Relaxed structures from a DFT study of these cases:
- a 2-atom Au cluster on Ti(0001)
- a single Au adatom on Ti(0001)
- a 3-atom Au cluster on Ti(0001)
- a 4-atom Au cluster on Ti(0001)
- a 5-atom Au cluster on Ti(0001)
- a 6-atom Au cluster on Ti(0001)

They can include metastable forms and reference structures, such as a clean host or a free molecule. Learned potentials proposed many of the starting structures, and made any amorphous part.

A slab (AuTi64, net moment 14.5 μB), relaxed in PBEsol with the first 32 atoms held:
65
Lattice="11.6044 0 0 5.8022 10.0497 0 0 0 25.1666" pbc="T T F"
Ti 0 0 1.982
Ti 2.901 0 1.982
Ti 5.802 0 1.982
Ti 8.703 0 1.982
Ti 1.45 2.512 1.982
Ti 4.352 2.512 1.982
Ti 7.253 2.512 1.982
Ti 10.154 2.512 1.982
Ti 2.901 5.025 1.982
Ti 5.802 5.025 1.982
Ti 8.703 5.025 1.982
Ti 11.604 5.025 1.982
Ti 4.352 7.537 1.982
Ti 7.253 7.537 1.982
Ti 10.154 7.537 1.982
Ti 13.055 7.537 1.982
Ti 2.901 1.675 4.273
Ti 5.802 1.675 4.273
Ti 8.703 1.675 4.273
Ti 11.604 1.675 4.273
Ti 4.352 4.187 4.273
Ti 7.253 4.187 4.273
Ti 10.154 4.187 4.273
Ti 13.055 4.187 4.273
Ti 5.802 6.7 4.273
Ti 8.703 6.7 4.273
Ti 11.604 6.7 4.273
Ti 14.506 6.7 4.273
Ti 7.253 9.212 4.273
Ti 10.154 9.212 4.273
Ti 13.055 9.212 4.273
Ti 15.956 9.212 4.273
Ti 5.752 0.034 6.642
Ti 8.762 0.034 6.642
Ti 7.257 2.44 6.618
Ti 1.454 2.515 6.638
Ti 13.059 7.476 6.642
Ti 10.219 7.575 6.62
Ti 15.896 7.577 6.619
Ti 4.374 2.547 6.686
Ti 10.139 2.544 6.685
Ti 2.941 5.027 6.686
Ti 5.795 5.022 6.652
Ti 8.718 5.023 6.65
Ti 11.578 5.029 6.682
Ti 7.257 7.551 6.65
Ti 5.822 10.023 6.684
Ti 8.694 10.025 6.682
Ti 13.058 9.214 8.707
Ti 2.89 1.684 8.782
Ti 5.817 1.673 8.824
Ti 8.693 1.673 8.824
Ti 11.62 1.684 8.783
Ti 7.256 4.123 8.763
Ti 13.058 4.174 8.782
Ti 5.749 6.734 8.765
Ti 8.758 6.732 8.768
Ti 11.603 6.712 8.822
Ti 14.511 6.713 8.824
Ti 10.165 9.206 8.822
Ti 15.95 9.206 8.823
Ti 4.372 4.199 8.877
Ti 10.141 4.199 8.872
Ti 7.256 9.196 8.871
Au 7.249 5.856 10.699

A slab (AuTi64, net moment 14.5 μB), relaxed in PBEsol with the first 32 atoms held:
65
Lattice="11.6044 0 0 5.8022 10.0497 0 0 0 25.1666" pbc="T T F"
Ti 0 0 1.982
Ti 2.901 0 1.982
Ti 5.802 0 1.982
Ti 8.703 0 1.982
Ti 1.45 2.512 1.982
Ti 4.352 2.512 1.982
Ti 7.253 2.512 1.982
Ti 10.154 2.512 1.982
Ti 2.901 5.025 1.982
Ti 5.802 5.025 1.982
Ti 8.703 5.025 1.982
Ti 11.604 5.025 1.982
Ti 4.352 7.537 1.982
Ti 7.253 7.537 1.982
Ti 10.154 7.537 1.982
Ti 13.055 7.537 1.982
Ti 2.901 1.675 4.273
Ti 5.802 1.675 4.273
Ti 8.703 1.675 4.273
Ti 11.604 1.675 4.273
Ti 4.352 4.187 4.273
Ti 7.253 4.187 4.273
Ti 10.154 4.187 4.273
Ti 13.055 4.187 4.273
Ti 5.802 6.7 4.273
Ti 8.703 6.7 4.273
Ti 11.604 6.7 4.273
Ti 14.506 6.7 4.273
Ti 7.253 9.212 4.273
Ti 10.154 9.212 4.273
Ti 13.055 9.212 4.273
Ti 15.956 9.212 4.273
Ti 1.449 2.453 6.642
Ti 4.281 2.542 6.617
Ti 7.25 2.526 6.649
Ti 10.223 2.543 6.616
Ti 2.944 5.055 6.644
Ti 11.557 5.055 6.644
Ti 7.251 7.534 6.639
Ti 13.052 7.474 6.619
Ti 11.603 10.03 6.65
Ti 14.503 10.028 6.649
Ti 2.935 0.011 6.681
Ti 11.566 0.011 6.682
Ti 5.819 4.992 6.682
Ti 8.681 4.991 6.682
Ti 10.156 7.552 6.681
Ti 15.95 7.553 6.68
Ti 13.052 4.183 8.719
Ti 2.896 1.687 8.83
Ti 5.739 1.699 8.76
Ti 8.761 1.7 8.755
Ti 11.603 1.687 8.83
Ti 4.337 4.175 8.814
Ti 10.16 4.175 8.814
Ti 5.818 6.698 8.789
Ti 8.681 6.698 8.79
Ti 11.61 6.702 8.819
Ti 14.492 6.703 8.817
Ti 13.051 9.148 8.785
Ti 7.249 9.193 8.774
Ti 7.248 4.158 8.876
Ti 10.161 9.214 8.86
Ti 15.941 9.215 8.861
Au 7.255 0.868 10.698

A slab (AuTi64, net moment 2 μB), relaxed in r2SCAN+rVV10 with the first 32 atoms held:
65
Lattice="11.712 0 0 5.856 10.1429 0 0 0 25.4" pbc="T T F"
Ti 0 0 2
Ti 2.928 0 2
Ti 5.856 0 2
Ti 8.784 0 2
Ti 1.464 2.535 2
Ti 4.392 2.535 2
Ti 7.32 2.535 2
Ti 10.248 2.535 2
Ti 2.928 5.072 2
Ti 5.856 5.072 2
Ti 8.784 5.072 2
Ti 11.712 5.072 2
Ti 4.392 7.607 2
Ti 7.32 7.607 2
Ti 10.248 7.607 2
Ti 13.176 7.607 2
Ti 2.928 1.691 4.313
Ti 5.856 1.691 4.313
Ti 8.784 1.691 4.313
Ti 11.712 1.691 4.313
Ti 4.392 4.226 4.313
Ti 7.32 4.226 4.313
Ti 10.248 4.226 4.313
Ti 13.176 4.226 4.313
Ti 5.856 6.762 4.313
Ti 8.784 6.762 4.313
Ti 11.712 6.762 4.313
Ti 14.64 6.762 4.313
Ti 7.32 9.297 4.313
Ti 10.248 9.297 4.313
Ti 13.176 9.297 4.313
Ti 16.104 9.297 4.313
Ti 4.363 2.518 6.783
Ti 7.288 2.496 6.761
Ti 10.212 2.517 6.784
Ti 13.146 2.519 6.781
Ti 5.829 5.059 6.78
Ti 8.742 5.059 6.776
Ti 11.678 5.055 6.783
Ti 14.61 5.054 6.781
Ti 7.286 7.579 6.777
Ti 10.237 7.599 6.755
Ti 13.142 7.58 6.773
Ti 16.053 7.6 6.76
Ti 8.751 10.123 6.784
Ti 11.673 10.131 6.771
Ti 14.618 10.133 6.774
Ti 17.538 10.122 6.781
Ti 2.901 1.672 8.977
Ti 5.832 1.67 8.978
Ti 8.745 1.671 8.981
Ti 11.677 1.671 8.974
Ti 4.364 4.212 8.992
Ti 7.29 4.165 8.964
Ti 10.211 4.212 8.992
Ti 13.146 4.214 8.975
Ti 5.785 6.769 8.963
Ti 8.792 6.767 8.961
Ti 11.678 6.753 8.979
Ti 14.609 6.751 8.976
Ti 7.288 9.275 8.992
Ti 10.224 9.275 8.974
Ti 13.145 9.282 8.961
Ti 16.068 9.277 8.977
Au 7.289 5.903 10.94

A slab (AuTi64, net moment 5.1 μB), relaxed in RPBE with the first 32 atoms held:
65
Lattice="11.8676 0 0 5.9338 10.2777 0 0 0 25.7376" pbc="T T F"
Ti 0 0 2.027
Ti 2.967 0 2.027
Ti 5.934 0 2.027
Ti 8.9 0 2.027
Ti 1.483 2.569 2.027
Ti 4.451 2.569 2.027
Ti 7.418 2.569 2.027
Ti 10.384 2.569 2.027
Ti 2.967 5.139 2.027
Ti 5.934 5.139 2.027
Ti 8.9 5.139 2.027
Ti 11.867 5.139 2.027
Ti 4.451 7.708 2.027
Ti 7.418 7.708 2.027
Ti 10.384 7.708 2.027
Ti 13.351 7.708 2.027
Ti 2.967 1.713 4.37
Ti 5.934 1.713 4.37
Ti 8.9 1.713 4.37
Ti 11.867 1.713 4.37
Ti 4.451 4.282 4.37
Ti 7.418 4.282 4.37
Ti 10.384 4.282 4.37
Ti 13.351 4.282 4.37
Ti 5.934 6.852 4.37
Ti 8.9 6.852 4.37
Ti 11.867 6.852 4.37
Ti 14.835 6.852 4.37
Ti 7.418 9.421 4.37
Ti 10.384 9.421 4.37
Ti 13.351 9.421 4.37
Ti 16.318 9.421 4.37
Ti 0.015 0.016 6.827
Ti 2.981 0.018 6.828
Ti 5.943 0.011 6.829
Ti 8.918 0.015 6.831
Ti 1.501 2.587 6.821
Ti 4.457 2.583 6.832
Ti 7.424 2.571 6.78
Ti 10.399 2.587 6.825
Ti 2.978 5.151 6.832
Ti 5.942 5.15 6.832
Ti 8.902 5.153 6.833
Ti 11.882 5.152 6.827
Ti 7.424 7.712 6.833
Ti 10.395 7.729 6.788
Ti 13.36 7.719 6.829
Ti 16.318 7.734 6.789
Ti 2.97 1.73 9.029
Ti 5.96 1.734 9.015
Ti 8.896 1.74 9.012
Ti 11.885 1.732 9.02
Ti 7.423 4.249 9.028
Ti 4.458 4.295 9.049
Ti 10.396 4.297 9.04
Ti 13.361 4.289 9.027
Ti 5.903 6.884 9.03
Ti 8.944 6.884 9.036
Ti 11.862 6.875 9.016
Ti 14.859 6.875 9.018
Ti 7.429 9.433 9.038
Ti 10.395 9.418 9.019
Ti 13.363 9.434 9.036
Ti 16.333 9.418 9.021
Au 7.411 5.999 11.063

A slab (Au2Ti64, net moment 13.7 μB), relaxed in PBEsol with the first 32 atoms held:
66
Lattice="11.6044 0 0 5.8022 10.0497 0 0 0 25.1666" pbc="T T F"
Ti 0 0 1.982
Ti 2.901 0 1.982
Ti 5.802 0 1.982
Ti 8.703 0 1.982
Ti 1.45 2.512 1.982
Ti 4.352 2.512 1.982
Ti 7.253 2.512 1.982
Ti 10.154 2.512 1.982
Ti 2.901 5.025 1.982
Ti 5.802 5.025 1.982
Ti 8.703 5.025 1.982
Ti 11.604 5.025 1.982
Ti 4.352 7.537 1.982
Ti 7.253 7.537 1.982
Ti 10.154 7.537 1.982
Ti 13.055 7.537 1.982
Ti 2.901 1.675 4.273
Ti 5.802 1.675 4.273
Ti 8.703 1.675 4.273
Ti 11.604 1.675 4.273
Ti 4.352 4.187 4.273
Ti 7.253 4.187 4.273
Ti 10.154 4.187 4.273
Ti 13.055 4.187 4.273
Ti 5.802 6.7 4.273
Ti 8.703 6.7 4.273
Ti 11.604 6.7 4.273
Ti 14.506 6.7 4.273
Ti 7.253 9.212 4.273
Ti 10.154 9.212 4.273
Ti 13.055 9.212 4.273
Ti 15.956 9.212 4.273
Ti 1.454 2.51 6.647
Ti 2.93 5.045 6.628
Ti 5.847 5.024 6.6
Ti 8.658 5.029 6.6
Ti 11.583 5.046 6.628
Ti 7.259 7.575 6.635
Ti 5.82 9.988 6.629
Ti 8.686 9.993 6.63
Ti 5.781 0.035 6.669
Ti 8.728 0.038 6.67
Ti 4.361 2.51 6.667
Ti 7.253 2.517 6.729
Ti 10.147 2.513 6.663
Ti 10.21 7.524 6.673
Ti 13.056 7.511 6.7
Ti 15.899 7.53 6.671
Ti 2.917 1.606 8.796
Ti 11.588 1.605 8.79
Ti 4.423 4.229 8.773
Ti 7.252 4.239 8.833
Ti 10.08 4.23 8.769
Ti 13.055 4.219 8.787
Ti 5.81 6.706 8.753
Ti 8.694 6.705 8.763
Ti 7.252 9.209 8.84
Ti 10.161 9.211 8.801
Ti 13.056 9.235 8.774
Ti 15.949 9.21 8.804
Ti 5.792 1.674 8.883
Ti 8.717 1.677 8.884
Ti 11.604 6.667 8.873
Ti 14.504 6.665 8.874
Au 2.957 3.335 10.743
Au 11.544 3.332 10.739

A slab (Au2Ti64, net moment 13.3 μB), relaxed in PBEsol with the first 32 atoms held:
66
Lattice="11.6044 0 0 5.8022 10.0497 0 0 0 25.1666" pbc="T T F"
Ti 0 0 1.982
Ti 2.901 0 1.982
Ti 5.802 0 1.982
Ti 8.703 0 1.982
Ti 1.45 2.512 1.982
Ti 4.352 2.512 1.982
Ti 7.253 2.512 1.982
Ti 10.154 2.512 1.982
Ti 2.901 5.025 1.982
Ti 5.802 5.025 1.982
Ti 8.703 5.025 1.982
Ti 11.604 5.025 1.982
Ti 4.352 7.537 1.982
Ti 7.253 7.537 1.982
Ti 10.154 7.537 1.982
Ti 13.055 7.537 1.982
Ti 2.901 1.675 4.273
Ti 5.802 1.675 4.273
Ti 8.703 1.675 4.273
Ti 11.604 1.675 4.273
Ti 4.352 4.187 4.273
Ti 7.253 4.187 4.273
Ti 10.154 4.187 4.273
Ti 13.055 4.187 4.273
Ti 5.802 6.7 4.273
Ti 8.703 6.7 4.273
Ti 11.604 6.7 4.273
Ti 14.506 6.7 4.273
Ti 7.253 9.212 4.273
Ti 10.154 9.212 4.273
Ti 13.055 9.212 4.273
Ti 15.956 9.212 4.273
Ti 5.775 0.042 6.643
Ti 8.73 0.016 6.638
Ti 1.462 2.516 6.641
Ti 7.206 2.46 6.631
Ti 8.701 4.923 6.621
Ti 13.081 7.494 6.638
Ti 15.89 7.521 6.63
Ti 7.162 7.586 6.62
Ti 10.245 7.589 6.598
Ti 0.028 0.012 6.669
Ti 4.369 2.499 6.68
Ti 10.176 2.532 6.668
Ti 5.833 5.041 6.662
Ti 11.533 5.028 6.685
Ti 14.501 5.045 6.68
Ti 8.674 9.983 6.685
Ti 8.704 6.702 8.646
Ti 2.888 1.665 8.789
Ti 8.697 1.691 8.781
Ti 11.623 1.689 8.805
Ti 7.233 4.12 8.817
Ti 4.348 4.184 8.814
Ti 13.042 4.176 8.789
Ti 5.735 6.715 8.818
Ti 11.64 6.717 8.836
Ti 10.185 9.228 8.842
Ti 13.052 9.209 8.751
Ti 15.967 9.197 8.78
Ti 5.797 1.668 8.859
Ti 10.119 4.181 8.899
Ti 14.498 6.699 8.858
Ti 7.23 9.186 8.896
Au 7.387 5.937 10.711
Au 9.967 7.413 10.77

A slab (Au2Ti64, net moment 3.7 μB), relaxed in r2SCAN+rVV10 with the first 32 atoms held:
66
Lattice="11.712 0 0 5.856 10.1429 0 0 0 25.4" pbc="T T F"
Ti 0 0 2
Ti 2.928 0 2
Ti 5.856 0 2
Ti 8.784 0 2
Ti 1.464 2.535 2
Ti 4.392 2.535 2
Ti 7.32 2.535 2
Ti 10.248 2.535 2
Ti 2.928 5.072 2
Ti 5.856 5.072 2
Ti 8.784 5.072 2
Ti 11.712 5.072 2
Ti 4.392 7.607 2
Ti 7.32 7.607 2
Ti 10.248 7.607 2
Ti 13.176 7.607 2
Ti 2.928 1.691 4.313
Ti 5.856 1.691 4.313
Ti 8.784 1.691 4.313
Ti 11.712 1.691 4.313
Ti 4.392 4.226 4.313
Ti 7.32 4.226 4.313
Ti 10.248 4.226 4.313
Ti 13.176 4.226 4.313
Ti 5.856 6.762 4.313
Ti 8.784 6.762 4.313
Ti 11.712 6.762 4.313
Ti 14.64 6.762 4.313
Ti 7.32 9.297 4.313
Ti 10.248 9.297 4.313
Ti 13.176 9.297 4.313
Ti 16.104 9.297 4.313
Ti 5.873 5.089 6.742
Ti 8.766 5.086 6.742
Ti 5.853 0.016 6.786
Ti 8.782 0.015 6.786
Ti 1.462 2.534 6.778
Ti 4.373 2.555 6.785
Ti 7.317 2.559 6.789
Ti 10.264 2.555 6.786
Ti 2.947 5.084 6.752
Ti 11.69 5.083 6.753
Ti 7.318 7.622 6.768
Ti 10.256 7.622 6.784
Ti 13.175 7.616 6.783
Ti 16.094 7.622 6.784
Ti 8.789 10.137 6.756
Ti 17.561 10.139 6.756
Ti 13.176 4.264 8.93
Ti 2.934 1.66 8.987
Ti 5.852 1.711 8.993
Ti 8.785 1.712 8.991
Ti 11.705 1.662 8.989
Ti 4.449 4.271 8.959
Ti 7.319 4.269 8.964
Ti 10.19 4.271 8.961
Ti 5.858 6.771 8.965
Ti 8.779 6.769 8.962
Ti 11.712 6.754 8.993
Ti 14.638 6.755 8.992
Ti 7.319 9.306 8.955
Ti 10.237 9.306 8.975
Ti 13.174 9.302 8.974
Ti 16.114 9.307 8.973
Au 2.938 3.435 10.95
Au 11.705 3.439 10.951

A slab (Au2Ti64, net moment 7 μB), relaxed in RPBE with the first 32 atoms held:
66
Lattice="11.8676 0 0 5.9338 10.2777 0 0 0 25.7376" pbc="T T F"
Ti 0 0 2.027
Ti 2.967 0 2.027
Ti 5.934 0 2.027
Ti 8.9 0 2.027
Ti 1.483 2.569 2.027
Ti 4.451 2.569 2.027
Ti 7.418 2.569 2.027
Ti 10.384 2.569 2.027
Ti 2.967 5.139 2.027
Ti 5.934 5.139 2.027
Ti 8.9 5.139 2.027
Ti 11.867 5.139 2.027
Ti 4.451 7.708 2.027
Ti 7.418 7.708 2.027
Ti 10.384 7.708 2.027
Ti 13.351 7.708 2.027
Ti 2.967 1.713 4.37
Ti 5.934 1.713 4.37
Ti 8.9 1.713 4.37
Ti 11.867 1.713 4.37
Ti 4.451 4.282 4.37
Ti 7.418 4.282 4.37
Ti 10.384 4.282 4.37
Ti 13.351 4.282 4.37
Ti 5.934 6.852 4.37
Ti 8.9 6.852 4.37
Ti 11.867 6.852 4.37
Ti 14.835 6.852 4.37
Ti 7.418 9.421 4.37
Ti 10.384 9.421 4.37
Ti 13.351 9.421 4.37
Ti 16.318 9.421 4.37
Ti 5.929 0.01 6.83
Ti 8.918 0.012 6.83
Ti 4.46 2.565 6.834
Ti 10.382 2.568 6.835
Ti 13.355 2.584 6.836
Ti 8.89 5.149 6.773
Ti 11.886 5.131 6.813
Ti 14.825 5.129 6.813
Ti 5.952 5.151 6.774
Ti 4.449 7.693 6.84
Ti 7.416 7.714 6.832
Ti 10.397 7.695 6.838
Ti 13.358 7.725 6.831
Ti 5.954 10.247 6.788
Ti 8.887 10.246 6.789
Ti 7.421 2.56 6.853
Ti 2.984 1.658 9.022
Ti 11.858 1.657 9.021
Ti 4.507 4.323 9.001
Ti 7.421 4.317 8.998
Ti 10.336 4.325 9.003
Ti 5.941 6.836 9.027
Ti 8.901 6.839 9.02
Ti 11.884 6.831 9.036
Ti 14.827 6.828 9.037
Ti 7.421 9.431 9.026
Ti 10.38 9.433 9.012
Ti 13.357 9.44 9.018
Ti 16.332 9.432 9.013
Ti 5.935 1.706 9.067
Ti 8.909 1.706 9.067
Ti 13.354 4.294 9.081
Au 3.108 3.382 11.071
Au 11.736 3.377 11.071

A slab (Au3Ti64, net moment 12.8 μB), relaxed in PBEsol with the first 32 atoms held:
67
Lattice="11.6044 0 0 5.8022 10.0497 0 0 0 25.1666" pbc="T T F"
Ti 0 0 1.982
Ti 2.901 0 1.982
Ti 5.802 0 1.982
Ti 8.703 0 1.982
Ti 1.45 2.512 1.982
Ti 4.352 2.512 1.982
Ti 7.253 2.512 1.982
Ti 10.154 2.512 1.982
Ti 2.901 5.025 1.982
Ti 5.802 5.025 1.982
Ti 8.703 5.025 1.982
Ti 11.604 5.025 1.982
Ti 4.352 7.537 1.982
Ti 7.253 7.537 1.982
Ti 10.154 7.537 1.982
Ti 13.055 7.537 1.982
Ti 2.901 1.675 4.273
Ti 5.802 1.675 4.273
Ti 8.703 1.675 4.273
Ti 11.604 1.675 4.273
Ti 4.352 4.187 4.273
Ti 7.253 4.187 4.273
Ti 10.154 4.187 4.273
Ti 13.055 4.187 4.273
Ti 5.802 6.7 4.273
Ti 8.703 6.7 4.273
Ti 11.604 6.7 4.273
Ti 14.506 6.7 4.273
Ti 7.253 9.212 4.273
Ti 10.154 9.212 4.273
Ti 13.055 9.212 4.273
Ti 15.956 9.212 4.273
Ti 5.752 0.021 6.609
Ti 1.445 2.491 6.607
Ti 2.945 5.004 6.605
Ti 8.666 5.064 6.609
Ti 4.372 7.56 6.608
Ti 5.863 10.02 6.579
Ti 8.749 0.011 6.689
Ti 7.347 2.462 6.72
Ti 10.17 2.474 6.687
Ti 4.375 2.56 6.682
Ti 5.777 4.99 6.681
Ti 11.613 5.043 6.66
Ti 7.274 7.535 6.661
Ti 10.151 7.545 6.67
Ti 13.047 7.524 6.66
Ti 8.721 10.039 6.661
Ti 11.653 1.585 8.797
Ti 2.912 1.675 8.802
Ti 5.822 1.673 8.799
Ti 13.09 4.142 8.778
Ti 7.27 4.18 8.797
Ti 10.072 4.194 8.772
Ti 5.813 6.701 8.802
Ti 8.712 6.671 8.823
Ti 14.568 6.703 8.778
Ti 7.286 9.2 8.81
Ti 10.189 9.23 8.825
Ti 16.064 9.226 8.799
Ti 13.013 9.289 8.771
Ti 4.319 4.214 8.887
Ti 11.587 6.716 8.873
Ti 8.78 1.637 8.973
Au 11.543 3.362 10.738
Au 14.469 8.432 10.738
Au 13.15 5.814 10.823

A slab (Au3Ti64, net moment 12.9 μB), relaxed in PBEsol with the first 32 atoms held:
67
Lattice="11.6044 0 0 5.8022 10.0497 0 0 0 25.1666" pbc="T T F"
Ti 0 0 1.982
Ti 2.901 0 1.982
Ti 5.802 0 1.982
Ti 8.703 0 1.982
Ti 1.45 2.512 1.982
Ti 4.352 2.512 1.982
Ti 7.253 2.512 1.982
Ti 10.154 2.512 1.982
Ti 2.901 5.025 1.982
Ti 5.802 5.025 1.982
Ti 8.703 5.025 1.982
Ti 11.604 5.025 1.982
Ti 4.352 7.537 1.982
Ti 7.253 7.537 1.982
Ti 10.154 7.537 1.982
Ti 13.055 7.537 1.982
Ti 2.901 1.675 4.273
Ti 5.802 1.675 4.273
Ti 8.703 1.675 4.273
Ti 11.604 1.675 4.273
Ti 4.352 4.187 4.273
Ti 7.253 4.187 4.273
Ti 10.154 4.187 4.273
Ti 13.055 4.187 4.273
Ti 5.802 6.7 4.273
Ti 8.703 6.7 4.273
Ti 11.604 6.7 4.273
Ti 14.506 6.7 4.273
Ti 7.253 9.212 4.273
Ti 10.154 9.212 4.273
Ti 13.055 9.212 4.273
Ti 15.956 9.212 4.273
Ti 1.485 2.473 6.64
Ti 4.316 2.472 6.643
Ti 8.703 5.041 6.611
Ti 5.895 5.053 6.608
Ti 11.512 5.054 6.607
Ti 14.505 5.12 6.556
Ti 5.781 10.003 6.611
Ti 11.627 10.002 6.612
Ti 8.704 0.044 6.704
Ti 2.902 0.055 6.711
Ti 7.247 2.558 6.688
Ti 10.162 2.558 6.687
Ti 13.09 7.516 6.689
Ti 15.923 7.515 6.69
Ti 7.257 7.591 6.661
Ti 10.15 7.591 6.662
Ti 4.371 4.241 8.678
Ti 13.033 4.24 8.678
Ti 5.808 1.604 8.783
Ti 11.6 1.604 8.782
Ti 5.824 6.706 8.821
Ti 8.703 6.705 8.782
Ti 11.584 6.707 8.821
Ti 13.047 9.209 8.813
Ti 15.966 9.208 8.813
Ti 7.235 9.259 8.824
Ti 10.173 9.26 8.824
Ti 8.705 1.702 8.883
Ti 7.296 4.219 8.857
Ti 10.109 4.22 8.856
Ti 14.505 6.663 8.912
Ti 2.9 1.741 8.954
Au 5.618 3.342 10.727
Au 11.783 3.342 10.726
Au 2.899 4.623 10.786

A slab (Au3Ti64, net moment 5.4 μB), relaxed in r2SCAN+rVV10 with the first 32 atoms held:
67
Lattice="11.712 0 0 5.856 10.1429 0 0 0 25.4" pbc="T T F"
Ti 0 0 2
Ti 2.928 0 2
Ti 5.856 0 2
Ti 8.784 0 2
Ti 1.464 2.535 2
Ti 4.392 2.535 2
Ti 7.32 2.535 2
Ti 10.248 2.535 2
Ti 2.928 5.072 2
Ti 5.856 5.072 2
Ti 8.784 5.072 2
Ti 11.712 5.072 2
Ti 4.392 7.607 2
Ti 7.32 7.607 2
Ti 10.248 7.607 2
Ti 13.176 7.607 2
Ti 2.928 1.691 4.313
Ti 5.856 1.691 4.313
Ti 8.784 1.691 4.313
Ti 11.712 1.691 4.313
Ti 4.392 4.226 4.313
Ti 7.32 4.226 4.313
Ti 10.248 4.226 4.313
Ti 13.176 4.226 4.313
Ti 5.856 6.762 4.313
Ti 8.784 6.762 4.313
Ti 11.712 6.762 4.313
Ti 14.64 6.762 4.313
Ti 7.32 9.297 4.313
Ti 10.248 9.297 4.313
Ti 13.176 9.297 4.313
Ti 16.104 9.297 4.313
Ti 1.452 2.507 6.737
Ti 2.951 5.058 6.724
Ti 4.412 7.632 6.737
Ti 5.882 10.129 6.724
Ti 5.842 0.015 6.753
Ti 7.347 2.52 6.804
Ti 10.277 2.525 6.79
Ti 4.402 2.551 6.789
Ti 5.847 5.055 6.788
Ti 8.764 5.076 6.753
Ti 11.717 5.085 6.78
Ti 7.336 7.6 6.779
Ti 10.256 7.603 6.773
Ti 13.167 7.596 6.78
Ti 8.799 10.132 6.779
Ti 14.664 10.123 6.79
Ti 13.209 4.185 8.909
Ti 14.692 6.754 8.909
Ti 11.737 1.612 8.965
Ti 2.924 1.691 8.976
Ti 5.85 1.689 8.972
Ti 8.81 1.675 9.03
Ti 4.367 4.241 9.009
Ti 7.319 4.232 8.972
Ti 10.209 4.232 8.961
Ti 5.854 6.764 8.976
Ti 8.796 6.76 8.963
Ti 11.702 6.768 9.036
Ti 7.328 9.293 8.967
Ti 10.255 9.289 8.963
Ti 13.151 9.328 8.961
Ti 16.186 9.316 8.964
Au 11.743 3.39 10.929
Au 14.649 8.421 10.928
Au 13.309 5.84 10.983

A slab (Au3Ti64, net moment 9.2 μB), relaxed in RPBE with the first 32 atoms held:
67
Lattice="11.8676 0 0 5.9338 10.2777 0 0 0 25.7376" pbc="T T F"
Ti 0 0 2.027
Ti 2.967 0 2.027
Ti 5.934 0 2.027
Ti 8.9 0 2.027
Ti 1.483 2.569 2.027
Ti 4.451 2.569 2.027
Ti 7.418 2.569 2.027
Ti 10.384 2.569 2.027
Ti 2.967 5.139 2.027
Ti 5.934 5.139 2.027
Ti 8.9 5.139 2.027
Ti 11.867 5.139 2.027
Ti 4.451 7.708 2.027
Ti 7.418 7.708 2.027
Ti 10.384 7.708 2.027
Ti 13.351 7.708 2.027
Ti 2.967 1.713 4.37
Ti 5.934 1.713 4.37
Ti 8.9 1.713 4.37
Ti 11.867 1.713 4.37
Ti 4.451 4.282 4.37
Ti 7.418 4.282 4.37
Ti 10.384 4.282 4.37
Ti 13.351 4.282 4.37
Ti 5.934 6.852 4.37
Ti 8.9 6.852 4.37
Ti 11.867 6.852 4.37
Ti 14.835 6.852 4.37
Ti 7.418 9.421 4.37
Ti 10.384 9.421 4.37
Ti 13.351 9.421 4.37
Ti 16.318 9.421 4.37
Ti 5.971 10.257 6.747
Ti 5.903 0.005 6.783
Ti 4.469 2.581 6.845
Ti 13.349 2.573 6.797
Ti 2.971 5.137 6.803
Ti 5.934 5.117 6.844
Ti 11.878 5.139 6.845
Ti 8.881 5.163 6.783
Ti 7.428 7.708 6.839
Ti 10.377 7.713 6.802
Ti 13.356 7.699 6.845
Ti 16.315 7.709 6.796
Ti 8.908 10.271 6.837
Ti 8.919 0.011 6.855
Ti 7.469 2.54 6.853
Ti 10.383 2.549 6.855
Ti 11.9 1.628 9.003
Ti 2.961 1.716 9.023
Ti 5.96 1.694 9.01
Ti 13.373 4.243 9.049
Ti 7.448 4.271 9.01
Ti 10.321 4.289 9.017
Ti 8.925 6.832 9.016
Ti 5.928 6.856 9.023
Ti 14.88 6.855 9.049
Ti 7.414 9.424 9.018
Ti 10.414 9.413 9.015
Ti 16.409 9.437 9.002
Ti 13.314 9.475 9.018
Ti 8.924 1.701 9.136
Ti 4.419 4.301 9.054
Ti 11.837 6.871 9.064
Au 11.772 3.349 11.053
Au 13.366 5.988 11.128
Au 14.855 8.688 11.053

A slab (Au4Ti64, net moment 12.3 μB), relaxed in PBEsol with the first 32 atoms held:
68
Lattice="11.6044 0 0 5.8022 10.0497 0 0 0 25.1666" pbc="T T F"
Ti 0 0 1.982
Ti 2.901 0 1.982
Ti 5.802 0 1.982
Ti 8.703 0 1.982
Ti 1.45 2.512 1.982
Ti 4.352 2.512 1.982
Ti 7.253 2.512 1.982
Ti 10.154 2.512 1.982
Ti 2.901 5.025 1.982
Ti 5.802 5.025 1.982
Ti 8.703 5.025 1.982
Ti 11.604 5.025 1.982
Ti 4.352 7.537 1.982
Ti 7.253 7.537 1.982
Ti 10.154 7.537 1.982
Ti 13.055 7.537 1.982
Ti 2.901 1.675 4.273
Ti 5.802 1.675 4.273
Ti 8.703 1.675 4.273
Ti 11.604 1.675 4.273
Ti 4.352 4.187 4.273
Ti 7.253 4.187 4.273
Ti 10.154 4.187 4.273
Ti 13.055 4.187 4.273
Ti 5.802 6.7 4.273
Ti 8.703 6.7 4.273
Ti 11.604 6.7 4.273
Ti 14.506 6.7 4.273
Ti 7.253 9.212 4.273
Ti 10.154 9.212 4.273
Ti 13.055 9.212 4.273
Ti 15.956 9.212 4.273
Ti 13.054 7.538 6.509
Ti 5.765 0.01 6.645
Ti 8.745 0.005 6.648
Ti 4.344 2.504 6.606
Ti 10.158 2.503 6.601
Ti 2.892 4.979 6.641
Ti 11.619 4.98 6.64
Ti 7.251 7.539 6.6
Ti 4.385 7.568 6.645
Ti 10.121 7.566 6.639
Ti 2.905 -0.001 6.693
Ti 11.602 -0.001 6.691
Ti 1.45 2.511 6.69
Ti 7.248 2.488 6.709
Ti 5.78 5.028 6.708
Ti 8.719 5.03 6.697
Ti 11.631 6.714 8.718
Ti 14.47 6.715 8.717
Ti 13.052 9.169 8.727
Ti 2.92 1.686 8.823
Ti 5.75 1.687 8.838
Ti 8.751 1.685 8.834
Ti 11.576 1.684 8.819
Ti 4.337 4.133 8.838
Ti 10.163 4.131 8.825
Ti 5.839 6.73 8.833
Ti 8.662 6.73 8.826
Ti 7.249 9.177 8.817
Ti 7.253 4.184 8.892
Ti 13.053 4.192 8.896
Ti 10.159 9.203 8.895
Ti 15.948 9.203 8.9
Au 10.293 5.937 10.747
Au 7.255 0.665 10.756
Au 4.2 5.954 10.752
Au 13.051 7.52 10.797
